Relaxed point defects in HgCdSb2In6Ge6O28 (R-3m)

Each is one defect in a periodic cell, named by the atoms that it adds and removes. Nearby atoms may have rearranged, and its site needn't be the most stable one. Unless it was free, the lattice is the bulk crystal's, which may come from another functional.

One O vacancy (Cd3Ge18Hg3In18O83Sb6, charge +2), loosely relaxed in r2SCAN:
131
Lattice="-3.5039 -2.023 -11.3885 -10.5117 6.069 0 0 12.1379 0" pbc="T T T"
Ge -5.248 1.011 -11.375
Ge -12.258 7.099 -11.358
Hg -10.511 10.092 -11.377
Ge -6.993 10.094 -11.38
O -9.163 2.799 -11.055
O -7.008 6.483 -10.997
O -11.881 14.942 -10.959
O -3.494 0.452 -10.87
O -4.875 2.814 -10.937
O -12.649 8.888 -10.93
O -8.369 8.854 -10.901
O -5.636 8.862 -10.918
O -10.506 12.558 -10.95
O -10.492 4.378 -9.606
O -8.471 12.98 -9.569
O -5.588 0.895 -9.498
O -3.506 4.38 -9.532
O -8.989 6.786 -9.531
O -4.982 6.872 -9.546
O -11.915 6.955 -9.484
O -7.02 10.471 -9.53
O -12.561 12.98 -9.531
O -7.033 4.024 -9.137
O -10.519 10.081 -9.059
O -3.51 10.101 -9.086
In -8.833 2.983 -8.867
In -5.271 3.032 -8.577
In -6.98 6.055 -8.585
In -12.307 9.107 -8.578
In -8.749 9.074 -8.575
In -5.274 9.099 -8.575
In -12.271 15.146 -8.563
In -3.496 -0.005 -8.545
Sb -10.474 6.012 -8.539
Sb -3.519 6.06 -8.549
In -10.528 12.12 -8.53
Sb -7.031 12.155 -8.532
O -7.007 8.078 -7.962
O -10.482 14.169 -7.963
O -3.534 2.024 -7.94
O -11.954 5.171 -7.604
O -4.989 5.19 -7.57
O -3.543 7.741 -7.57
O -12.565 11.298 -7.569
O -8.489 11.298 -7.563
O -5.56 11.299 -7.57
O -7.163 1.722 -7.522
O -9.067 5.001 -7.524
O -10.309 7.649 -7.499
O -5.856 3.296 -6.161
O -7.071 5.666 -6.178
O -11.879 9.291 -6.214
O -3.456 11.659 -6.192
O -9.099 9.326 -6.078
O -4.918 9.295 -6.133
O -2.119 9.267 -6.148
O -10.528 11.72 -6.136
Cd -3.387 1.973 -5.696
Ge -1.789 5.023 -5.714
Ge -5.293 5.052 -5.709
Ge -8.826 5.267 -5.688
Ge -10.499 8.117 -5.688
Ge -3.53 8.066 -5.709
Cd -6.997 8.158 -5.705
Ge -8.777 11.15 -5.702
Ge -5.206 11.093 -5.724
Ge -6.844 13.975 -5.657
Cd -10.653 14.081 -5.706
Ge -12.24 17.153 -5.735
O -10.464 4.402 -5.377
O -5.451 12.918 -5.356
O -3.55 4.382 -5.323
O -11.845 6.833 -5.291
O -2.171 6.821 -5.26
O -4.927 6.853 -5.282
O -8.429 13.086 -5.319
O -7.003 10.653 -5.238
O -9.108 6.926 -5.089
O -8.465 4.482 -4.078
O -1.499 4.838 -3.858
O -5.568 4.902 -3.853
O -1.987 10.914 -3.865
O -4.912 10.993 -3.855
O -3.529 8.418 -3.848
O -10.547 8.454 -3.829
O -9.076 11.044 -3.843
O -6.878 14.39 -3.825
O -6.996 8.135 -3.453
O -10.514 14.139 -3.463
O -3.467 1.993 -3.441
Sb -6.997 3.989 -2.908
In -5.26 7.083 -2.893
Sb -10.52 10.139 -2.859
In -6.967 10.138 -2.86
Sb -3.477 10.108 -2.873
In -10.478 16.152 -2.865
In -1.719 0.994 -2.834
In -3.484 4.01 -2.84
In -1.755 7.082 -2.846
In -8.771 13.148 -2.796
In -5.189 13.123 -2.768
In -8.758 7.218 -2.748
O -10.447 6.047 -2.363
O -3.509 6.048 -2.353
O -6.991 12.133 -2.3
O -7.17 5.709 -1.97
O -5.522 3.211 -1.893
O -9.044 9.32 -1.863
O -4.967 9.324 -1.88
O -2.034 9.25 -1.887
O -10.545 11.808 -1.873
O -3.437 11.778 -1.861
O -8.441 15.297 -1.893
O -1.427 3.195 -1.841
O -5.667 7.276 -0.579
O -3.497 3.582 -0.468
O -8.406 7.319 -0.465
O -1.364 7.297 -0.472
O -4.86 13.34 -0.494
O -9.144 13.359 -0.465
O -10.503 15.732 -0.482
O -2.109 1.221 -0.433
O -7.001 9.657 -0.426
Ge -7.043 6.065 -0.09
Hg -3.474 6.077 -0.062
Ge -0.008 6.068 -0.006
Ge -5.25 9.077 -0.027
Ge -1.747 9.09 -0.024
Hg -0.011 12.111 -0.013
Ge -5.251 15.138 -0.047
Ge -8.753 15.159 -0.015

One O vacancy (Cd3Ge18Hg3In18O83Sb6), loosely relaxed in r2SCAN:
131
Lattice="-3.5039 -2.023 -11.3885 -10.5117 6.069 0 0 12.1379 0" pbc="T T T"
Hg -3.526 -2.006 -11.385
Ge -8.774 7.082 -11.382
Ge -5.28 7.082 -11.368
Ge -12.275 7.104 -11.34
O -9.158 2.828 -10.964
O -10.537 12.581 -10.978
O -11.889 14.959 -10.953
O -3.515 0.459 -10.892
O -4.896 2.823 -10.94
O -7.023 6.511 -10.919
O -12.657 8.898 -10.901
O -8.39 8.89 -10.918
O -5.653 8.889 -10.92
O -12.551 12.97 -9.56
O -8.494 12.968 -9.57
O -5.589 0.87 -9.544
O -10.492 4.384 -9.536
O -3.516 4.396 -9.532
O -11.969 6.917 -9.462
O -9.041 6.884 -9.512
O -4.966 6.931 -9.504
O -7.021 10.465 -9.548
O -7.018 4.051 -9.075
O -10.511 10.093 -9.073
O -3.481 10.122 -9.068
In -8.767 3.011 -8.573
In -10.508 12.134 -8.57
Sb -7.031 12.142 -8.563
In -12.237 15.16 -8.57
In -3.51 0.007 -8.519
In -5.26 3.038 -8.525
Sb -10.49 6.046 -8.511
In -6.995 6.075 -8.521
Sb -3.488 6.078 -8.548
In -12.269 9.104 -8.501
In -8.748 9.089 -8.545
In -5.25 9.111 -8.537
O -10.507 14.147 -7.956
O -3.515 2.027 -7.945
O -7 8.099 -7.946
O -7.038 1.685 -7.577
O -4.949 5.229 -7.57
O -3.431 7.768 -7.566
O -12.536 11.287 -7.576
O -8.468 11.26 -7.571
O -5.543 11.303 -7.591
O -11.898 5.16 -7.51
O -9.048 5.208 -7.5
O -10.428 7.71 -7.506
O -4.848 9.329 -6.166
O -3.459 11.706 -6.153
O -8.386 3.213 -6.112
O -5.631 3.249 -6.14
O -6.974 5.648 -6.14
O -11.864 9.28 -6.145
O -9.08 9.264 -6.085
O -2.045 9.298 -6.063
O -10.502 11.68 -6.137
Cd -3.493 2.015 -5.685
Ge -8.69 5.015 -5.655
Ge -5.208 5.061 -5.704
Ge -10.47 8.06 -5.656
Cd -6.969 8.092 -5.685
Ge -3.473 8.093 -5.696
Ge -12.247 11.1 -5.703
Ge -8.749 11.105 -5.696
Ge -5.229 11.131 -5.719
Cd -10.489 14.128 -5.689
Ge -6.993 14.122 -5.702
Ge -12.22 17.174 -5.655
O -3.476 4.433 -5.319
O -2.112 6.846 -5.25
O -4.872 6.888 -5.311
O -6.986 10.538 -5.274
O -8.395 12.91 -5.29
O -5.583 12.933 -5.327
O -11.846 6.838 -5.231
O -10.406 4.451 -5.059
O -9.047 6.788 -5.069
O -5.456 4.928 -3.837
O -1.474 4.861 -3.833
O -10.496 8.427 -3.807
O -3.525 8.43 -3.828
O -9.047 10.954 -3.825
O -4.956 10.982 -3.846
O -2.045 10.956 -3.808
O -6.985 14.404 -3.835
O -3.5 2.022 -3.43
O -6.984 8.147 -3.436
O -10.543 14.117 -3.438
Sb -7.183 4.151 -3.123
In -1.762 7.042 -2.883
In -6.982 10.15 -2.89
In -1.746 1.008 -2.828
In -3.592 4.037 -2.82
In -5.277 7.07 -2.844
Sb -10.518 10.123 -2.842
Sb -3.527 10.121 -2.849
In -8.76 13.175 -2.845
In -5.292 13.234 -2.823
In -10.619 16.122 -2.753
In -8.753 7.208 -2.743
O -10.464 6.046 -2.326
O -3.504 6.08 -2.298
O -7.015 12.135 -2.297
O -1.44 3.181 -1.854
O -5.697 3.295 -1.927
O -7.119 5.796 -1.94
O -4.985 9.31 -1.852
O -2.073 9.268 -1.851
O -10.536 11.795 -1.855
O -3.488 11.796 -1.858
O -8.573 15.406 -1.947
O -9.057 9.297 -1.831
O -2.138 1.236 -0.455
O -3.536 3.602 -0.526
O -5.652 7.303 -0.496
O -9.153 13.38 -0.5
O -4.892 13.391 -0.525
O -8.402 7.326 -0.41
O -1.376 7.314 -0.44
O -7.02 9.673 -0.405
O -10.544 15.756 -0.436
Ge -5.315 3.064 -0.088
Ge -8.771 15.186 -0.052
Ge -1.767 3.047 -0.007
Ge -7.024 6.072 -0.04
Hg -3.504 6.077 -0.001
Ge -0.014 6.081 0.001
Hg -7.023 12.132 0.001
Ge -3.521 12.144 -0.012

One O vacancy (Cd3Ge18Hg3In18O83Sb6, charge +1, atomic moments summing to 0.7 μB), loosely relaxed in r2SCAN:
131
Lattice="-3.5039 -2.023 -11.3885 -10.5117 6.069 0 0 12.1379 0" pbc="T T T"
Hg -3.526 -2.007 -11.382
Ge -5.265 1.022 -11.385
Ge -5.277 7.081 -11.374
Hg -10.524 10.112 -11.387
Ge -12.276 7.111 -11.348
O -9.161 2.821 -10.975
O -10.533 12.584 -10.99
O -11.891 14.958 -10.964
O -3.512 0.46 -10.897
O -4.888 2.823 -10.934
O -7.025 6.505 -10.929
O -12.653 8.908 -10.912
O -8.385 8.885 -10.918
O -5.649 8.884 -10.926
O -10.509 4.387 -9.551
O -12.549 12.973 -9.551
O -8.498 12.961 -9.556
O -5.587 0.871 -9.529
O -3.513 4.403 -9.531
O -11.98 6.927 -9.47
O -9.048 6.881 -9.528
O -4.963 6.934 -9.514
O -7.013 10.463 -9.535
O -7.02 4.047 -9.085
O -10.513 10.097 -9.068
O -3.485 10.126 -9.065
In -8.776 3.003 -8.629
In -6.989 6.081 -8.577
In -12.245 15.166 -8.555
In -3.517 0.012 -8.52
In -5.26 3.039 -8.535
Sb -10.505 6.055 -8.535
Sb -3.495 6.081 -8.545
In -12.275 9.113 -8.509
In -8.748 9.09 -8.549
In -5.253 9.114 -8.532
In -10.517 12.131 -8.542
Sb -7.029 12.142 -8.547
O -10.501 14.157 -7.955
O -3.515 2.031 -7.946
O -7.002 8.086 -7.948
O -7.074 1.696 -7.569
O -9.045 5.19 -7.56
O -4.973 5.246 -7.57
O -3.441 7.77 -7.562
O -12.548 11.292 -7.567
O -8.469 11.261 -7.562
O -5.544 11.309 -7.576
O -11.893 5.164 -7.512
O -10.42 7.703 -7.507
O -5.627 3.245 -6.153
O -4.855 9.326 -6.158
O -3.466 11.71 -6.152
O -6.998 5.636 -6.094
O -11.871 9.286 -6.149
O -9.084 9.265 -6.079
O -2.049 9.303 -6.063
O -10.504 11.688 -6.132
O -8.382 3.242 -6.029
Ge -8.743 5.046 -5.752
Cd -3.496 2.018 -5.688
Ge -5.223 5.054 -5.709
Ge -10.482 8.07 -5.661
Cd -6.973 8.092 -5.688
Ge -3.479 8.092 -5.694
Ge -12.254 11.105 -5.702
Ge -8.749 11.108 -5.692
Ge -5.233 11.132 -5.714
Cd -10.49 14.133 -5.687
Ge -6.992 14.135 -5.7
Ge -12.232 17.182 -5.66
O -3.489 4.44 -5.298
O -4.88 6.878 -5.294
O -6.988 10.541 -5.261
O -8.39 12.92 -5.27
O -5.591 12.938 -5.309
O -11.851 6.844 -5.234
O -2.116 6.849 -5.244
O -10.403 4.466 -5.071
O -9.055 6.775 -5.077
O -5.486 4.911 -3.839
O -1.475 4.856 -3.834
O -10.494 8.426 -3.809
O -3.53 8.43 -3.827
O -9.052 10.96 -3.824
O -4.95 10.987 -3.843
O -2.04 10.954 -3.808
O -6.971 14.428 -3.827
O -3.493 2.016 -3.43
O -6.991 8.142 -3.437
O -10.542 14.126 -3.437
Sb -7.05 4.07 -2.97
In -1.763 7.047 -2.887
In -5.262 7.094 -2.862
In -6.99 10.151 -2.891
In -8.774 13.147 -2.858
In -1.738 1.004 -2.83
In -3.52 4.03 -2.829
Sb -10.518 10.123 -2.841
Sb -3.521 10.119 -2.849
In -5.25 13.17 -2.826
In -10.633 16.124 -2.753
In -8.764 7.223 -2.744
O -10.457 6.042 -2.331
O -3.509 6.068 -2.315
O -7.01 12.142 -2.305
O -7.141 5.78 -1.964
O -8.57 15.428 -1.969
O -1.445 3.188 -1.854
O -5.624 3.259 -1.893
O -4.987 9.31 -1.859
O -2.074 9.262 -1.853
O -10.54 11.798 -1.859
O -3.49 11.796 -1.857
O -9.057 9.303 -1.835
O -2.132 1.234 -0.453
O -3.524 3.6 -0.498
O -5.661 7.293 -0.519
O -9.152 13.394 -0.516
O -4.882 13.38 -0.503
O -8.401 7.327 -0.429
O -1.377 7.312 -0.442
O -7.021 9.675 -0.412
O -10.537 15.753 -0.449
Ge -5.286 3.041 -0.046
Ge -7.031 6.078 -0.036
Hg -3.497 6.073 -0.014
Ge -0.012 6.084 -0.002
Ge -5.274 9.105 -0.003
Ge -3.513 12.139 -0.002
Ge -8.774 15.185 -0.036

One O vacancy (Cd3Ge18Hg3In18O83Sb6, charge +2), relaxed in HSE06:
131
Lattice="-3.5039 -2.023 -11.3885 -10.5117 6.069 0 0 12.1379 0" pbc="T T T"
Ge -5.248 1.01 -11.375
Ge -12.256 7.101 -11.354
Hg -10.511 10.091 -11.372
Ge -6.989 10.095 -11.377
O -9.165 2.8 -11.054
O -7.009 6.482 -10.996
O -11.885 14.944 -10.959
O -3.492 0.451 -10.862
O -4.875 2.814 -10.931
O -12.648 8.891 -10.928
O -8.369 8.856 -10.893
O -5.632 8.863 -10.914
O -10.507 12.556 -10.947
O -10.488 4.388 -9.608
O -8.46 12.982 -9.57
O -5.595 0.891 -9.498
O -3.505 4.386 -9.531
O -8.992 6.775 -9.532
O -4.98 6.865 -9.546
O -11.902 6.953 -9.481
O -7.019 10.484 -9.529
O -12.573 12.977 -9.532
O -7.038 4.023 -9.139
O -10.522 10.084 -9.057
O -3.511 10.1 -9.089
In -8.843 2.982 -8.889
In -5.276 3.027 -8.585
In -6.985 6.055 -8.588
In -12.314 9.109 -8.586
In -8.75 9.072 -8.575
In -5.275 9.1 -8.581
In -12.274 15.145 -8.558
In -3.498 -0.005 -8.542
Sb -10.471 6.012 -8.534
Sb -3.522 6.06 -8.548
In -10.53 12.119 -8.525
Sb -7.032 12.157 -8.527
O -7.005 8.082 -7.972
O -10.486 14.167 -7.974
O -3.535 2.024 -7.949
O -11.948 5.172 -7.608
O -4.987 5.191 -7.574
O -3.546 7.734 -7.571
O -12.573 11.304 -7.567
O -8.488 11.303 -7.565
O -5.564 11.303 -7.571
O -7.148 1.706 -7.516
O -9.08 5.014 -7.516
O -10.305 7.648 -7.503
O -5.845 3.285 -6.16
O -7.071 5.658 -6.184
O -11.88 9.293 -6.218
O -2.118 9.265 -6.156
O -3.455 11.652 -6.201
O -9.104 9.331 -6.083
O -4.915 9.293 -6.141
O -10.529 11.721 -6.138
Cd -3.386 1.975 -5.697
Ge -5.294 5.05 -5.709
Ge -1.791 5.025 -5.712
Ge -8.826 5.274 -5.68
Ge -10.502 8.12 -5.691
Ge -3.529 8.064 -5.708
Cd -6.997 8.155 -5.708
Ge -8.776 11.149 -5.702
Ge -5.204 11.086 -5.725
Ge -6.828 13.965 -5.653
Cd -10.654 14.079 -5.71
Ge -12.237 17.152 -5.737
O -10.464 4.411 -5.371
O -3.55 4.388 -5.315
O -11.847 6.835 -5.289
O -2.168 6.824 -5.251
O -4.923 6.851 -5.275
O -5.445 12.907 -5.343
O -8.414 13.084 -5.317
O -7.003 10.644 -5.233
O -9.108 6.931 -5.089
O -8.455 4.492 -4.071
O -1.495 4.832 -3.855
O -5.572 4.902 -3.851
O -1.994 10.908 -3.865
O -4.906 10.986 -3.854
O -3.533 8.423 -3.846
O -10.551 8.464 -3.831
O -9.085 11.045 -3.841
O -6.869 14.399 -3.823
O -10.52 14.135 -3.46
O -3.466 1.994 -3.43
O -6.994 8.135 -3.446
Sb -6.998 3.99 -2.913
In -5.259 7.082 -2.897
Sb -10.519 10.139 -2.86
In -6.957 10.139 -2.862
Sb -3.477 10.109 -2.873
In -10.483 16.144 -2.864
In -1.716 0.997 -2.835
In -3.481 4.01 -2.838
In -1.757 7.081 -2.842
In -8.774 13.147 -2.793
In -5.188 13.128 -2.753
In -8.756 7.224 -2.733
O -10.451 6.043 -2.363
O -3.508 6.049 -2.35
O -6.992 12.132 -2.297
O -7.175 5.697 -1.972
O -5.531 3.221 -1.893
O -9.052 9.318 -1.864
O -4.961 9.334 -1.878
O -2.044 9.251 -1.888
O -10.547 11.8 -1.873
O -3.437 11.773 -1.861
O -8.439 15.299 -1.902
O -1.419 3.199 -1.84
O -5.667 7.275 -0.587
O -3.497 3.583 -0.476
O -8.407 7.321 -0.467
O -1.366 7.295 -0.475
O -4.86 13.339 -0.499
O -9.145 13.359 -0.475
O -10.504 15.733 -0.493
O -2.104 1.219 -0.436
O -7.001 9.661 -0.426
Ge -7.045 6.066 -0.094
Hg -3.471 6.079 -0.06
Ge -0.01 6.069 -0.007
Ge -5.25 9.077 -0.027
Ge -1.747 9.089 -0.024
Hg -0.011 12.112 -0.015
Ge -5.252 15.138 -0.049
Ge -8.753 15.161 -0.017

One O vacancy (Cd3Ge18Hg3In18O83Sb6), relaxed in HSE06:
131
Lattice="-3.5039 -2.023 -11.3885 -10.5117 6.069 0 0 12.1379 0" pbc="T T T"
Hg -3.526 -2.005 -11.383
Ge -3.521 4.057 -11.387
Ge -8.775 7.087 -11.381
Ge -5.279 7.084 -11.366
Hg -10.53 10.102 -11.386
Ge -12.274 7.104 -11.336
O -9.154 2.83 -10.966
O -10.539 12.578 -10.981
O -3.515 0.457 -10.879
O -4.899 2.824 -10.932
O -7.022 6.515 -10.915
O -12.659 8.897 -10.898
O -8.391 8.893 -10.909
O -5.65 8.891 -10.913
O -11.889 14.959 -10.948
O -12.556 12.967 -9.562
O -8.493 12.964 -9.57
O -5.602 0.872 -9.543
O -10.489 4.391 -9.539
O -3.515 4.404 -9.529
O -11.964 6.915 -9.453
O -9.044 6.879 -9.511
O -4.956 6.933 -9.5
O -7.024 10.476 -9.548
O -7.018 4.051 -9.076
O -10.51 10.094 -9.072
O -3.48 10.124 -9.07
In -8.767 3.007 -8.582
In -10.51 12.133 -8.569
Sb -7.035 12.143 -8.563
In -12.237 15.161 -8.575
In -3.513 0.008 -8.518
In -5.263 3.04 -8.521
Sb -10.489 6.047 -8.515
In -6.992 6.076 -8.522
Sb -3.486 6.08 -8.547
In -12.27 9.108 -8.5
In -8.745 9.09 -8.546
In -5.248 9.116 -8.537
O -3.516 2.029 -7.951
O -6.996 8.1 -7.951
O -10.506 14.148 -7.965
O -7.048 1.679 -7.577
O -4.944 5.238 -7.571
O -3.424 7.762 -7.567
O -12.541 11.291 -7.579
O -8.462 11.262 -7.572
O -5.551 11.307 -7.598
O -11.882 5.158 -7.509
O -9.045 5.205 -7.517
O -10.417 7.699 -7.505
O -5.628 3.248 -6.151
O -11.863 9.278 -6.16
O -4.851 9.328 -6.181
O -3.458 11.704 -6.169
O -8.381 3.219 -6.106
O -6.975 5.64 -6.14
O -9.084 9.266 -6.089
O -2.051 9.302 -6.063
O -10.503 11.681 -6.147
Cd -3.497 2.015 -5.683
Ge -8.696 5.018 -5.68
Ge -5.204 5.06 -5.702
Ge -10.47 8.06 -5.658
Cd -6.973 8.088 -5.682
Ge -3.476 8.093 -5.694
Ge -12.245 11.099 -5.704
Ge -8.751 11.106 -5.694
Ge -5.228 11.131 -5.724
Cd -10.489 14.132 -5.686
Ge -6.992 14.121 -5.699
Ge -12.221 17.174 -5.657
O -3.473 4.435 -5.318
O -4.873 6.888 -5.307
O -6.986 10.537 -5.269
O -8.396 12.91 -5.282
O -5.585 12.929 -5.332
O -11.843 6.837 -5.226
O -2.113 6.846 -5.241
O -10.396 4.454 -5.058
O -9.043 6.778 -5.068
O -4.946 10.974 -3.852
O -5.451 4.925 -3.832
O -1.461 4.853 -3.837
O -10.495 8.429 -3.81
O -3.53 8.436 -3.824
O -9.051 10.946 -3.822
O -2.05 10.957 -3.81
O -6.975 14.404 -3.83
O -3.508 2.024 -3.42
O -6.982 8.143 -3.428
O -10.543 14.112 -3.43
Sb -7.184 4.152 -3.135
In -1.763 7.028 -2.897
Sb -3.523 10.121 -2.851
In -6.971 10.155 -2.911
In -1.75 1.01 -2.823
In -3.607 4.038 -2.812
In -5.278 7.07 -2.837
Sb -10.516 10.119 -2.842
In -8.76 13.176 -2.839
In -5.302 13.246 -2.812
In -8.754 7.211 -2.728
In -10.622 16.117 -2.743
O -10.47 6.048 -2.317
O -3.505 6.08 -2.294
O -7.017 12.131 -2.295
O -1.429 3.179 -1.852
O -5.714 3.307 -1.931
O -7.12 5.788 -1.941
O -2.074 9.278 -1.853
O -10.541 11.782 -1.853
O -3.485 11.788 -1.857
O -8.566 15.41 -1.948
O -9.067 9.286 -1.831
O -4.977 9.321 -1.849
O -2.139 1.238 -0.455
O -3.54 3.604 -0.531
O -5.648 7.305 -0.498
O -9.154 13.378 -0.503
O -4.896 13.392 -0.529
O -8.401 7.326 -0.403
O -1.38 7.314 -0.438
O -7.021 9.676 -0.399
O -10.543 15.758 -0.437
Ge -5.319 3.065 -0.091
Ge -8.772 15.186 -0.054
Ge -1.767 3.048 -0.005
Ge -7.022 6.073 -0.042
Hg -3.497 6.083 0.001
Ge -3.52 12.144 -0.012

One O vacancy (Cd3Ge18Hg3In18O83Sb6, charge +1, atomic moments summing to 0.8 μB), loosely relaxed in HSE06:
131
Lattice="-3.5039 -2.023 -11.3885 -10.5117 6.069 0 0 12.1379 0" pbc="T T T"
Ge -5.248 1.011 -11.377
Ge -12.257 7.1 -11.357
Hg -10.511 10.092 -11.375
Ge -6.99 10.095 -11.379
O -9.164 2.8 -11.045
O -7.008 6.484 -10.997
O -11.883 14.943 -10.961
O -3.493 0.452 -10.868
O -4.874 2.814 -10.935
O -12.65 8.889 -10.929
O -8.369 8.858 -10.897
O -5.634 8.862 -10.916
O -10.507 12.557 -10.95
O -10.489 4.386 -9.605
O -8.461 12.981 -9.57
O -5.595 0.89 -9.5
O -3.504 4.387 -9.533
O -8.995 6.782 -9.533
O -4.977 6.867 -9.547
O -11.904 6.951 -9.486
O -7.016 10.483 -9.531
O -12.572 12.976 -9.534
O -7.034 4.026 -9.14
O -10.521 10.084 -9.06
O -3.51 10.101 -9.089
In -8.837 2.983 -8.874
In -5.275 3.029 -8.58
In -6.986 6.056 -8.585
In -12.311 9.106 -8.583
In -8.748 9.072 -8.574
In -5.276 9.099 -8.578
In -12.272 15.145 -8.557
In -3.5 -0.003 -8.544
Sb -10.472 6.013 -8.534
Sb -3.52 6.061 -8.544
In -10.531 12.123 -8.528
Sb -7.031 12.157 -8.524
O -7.006 8.082 -7.97
O -10.488 14.166 -7.972
O -3.534 2.024 -7.947
O -11.951 5.175 -7.607
O -4.988 5.194 -7.572
O -3.546 7.734 -7.57
O -12.571 11.3 -7.568
O -8.488 11.299 -7.566
O -5.564 11.303 -7.569
O -7.152 1.708 -7.517
O -9.078 5.018 -7.517
O -10.312 7.65 -7.502
O -5.842 3.284 -6.162
O -7.072 5.656 -6.18
O -11.88 9.293 -6.213
O -2.12 9.267 -6.152
O -3.457 11.654 -6.194
O -9.104 9.329 -6.079
O -4.913 9.295 -6.138
O -10.528 11.718 -6.134
Cd -3.388 1.976 -5.697
Ge -5.294 5.05 -5.709
Ge -1.789 5.026 -5.713
Ge -8.827 5.27 -5.682
Ge -10.503 8.12 -5.69
Ge -3.528 8.063 -5.708
Cd -6.995 8.155 -5.708
Ge -8.775 11.148 -5.702
Ge -5.206 11.088 -5.724
Ge -6.832 13.968 -5.656
Cd -10.648 14.081 -5.71
Ge -12.239 17.152 -5.736
O -10.465 4.412 -5.374
O -3.549 4.39 -5.318
O -11.846 6.835 -5.289
O -4.922 6.85 -5.277
O -2.167 6.824 -5.254
O -5.451 12.909 -5.344
O -8.414 13.079 -5.318
O -7.002 10.643 -5.235
O -9.11 6.928 -5.094
O -8.458 4.497 -4.072
O -1.494 4.836 -3.856
O -5.571 4.899 -3.852
O -1.994 10.91 -3.864
O -4.906 10.988 -3.854
O -3.531 8.423 -3.847
O -10.547 8.461 -3.831
O -9.081 11.04 -3.841
O -6.875 14.399 -3.827
O -10.518 14.135 -3.46
O -3.466 1.995 -3.433
O -6.993 8.134 -3.448
Sb -6.998 3.991 -2.917
In -5.259 7.082 -2.894
Sb -10.52 10.137 -2.863
In -6.962 10.136 -2.864
Sb -3.478 10.108 -2.875
In -10.484 16.142 -2.861
In -1.717 0.997 -2.835
In -3.485 4.011 -2.84
In -1.756 7.08 -2.846
In -8.773 13.147 -2.797
In -5.19 13.128 -2.759
In -8.755 7.221 -2.739
O -10.451 6.044 -2.362
O -3.508 6.049 -2.348
O -6.992 12.13 -2.298
O -7.17 5.698 -1.968
O -5.534 3.217 -1.891
O -9.053 9.315 -1.863
O -4.961 9.332 -1.878
O -2.045 9.251 -1.887
O -10.545 11.799 -1.873
O -3.44 11.773 -1.862
O -8.438 15.298 -1.899
O -1.421 3.199 -1.842
O -5.666 7.277 -0.582
O -3.498 3.583 -0.475
O -8.404 7.32 -0.469
O -1.363 7.297 -0.474
O -4.858 13.342 -0.498
O -9.145 13.359 -0.474
O -10.504 15.732 -0.489
O -2.107 1.221 -0.435
O -7.001 9.66 -0.427
Ge -7.043 6.065 -0.089
Hg -3.471 6.078 -0.059
Ge -0.009 6.068 -0.008
Ge -5.25 9.079 -0.027
Ge -1.747 9.089 -0.025
Hg -0.011 12.113 -0.014
Ge -5.251 15.14 -0.047
Ge -8.753 15.16 -0.017
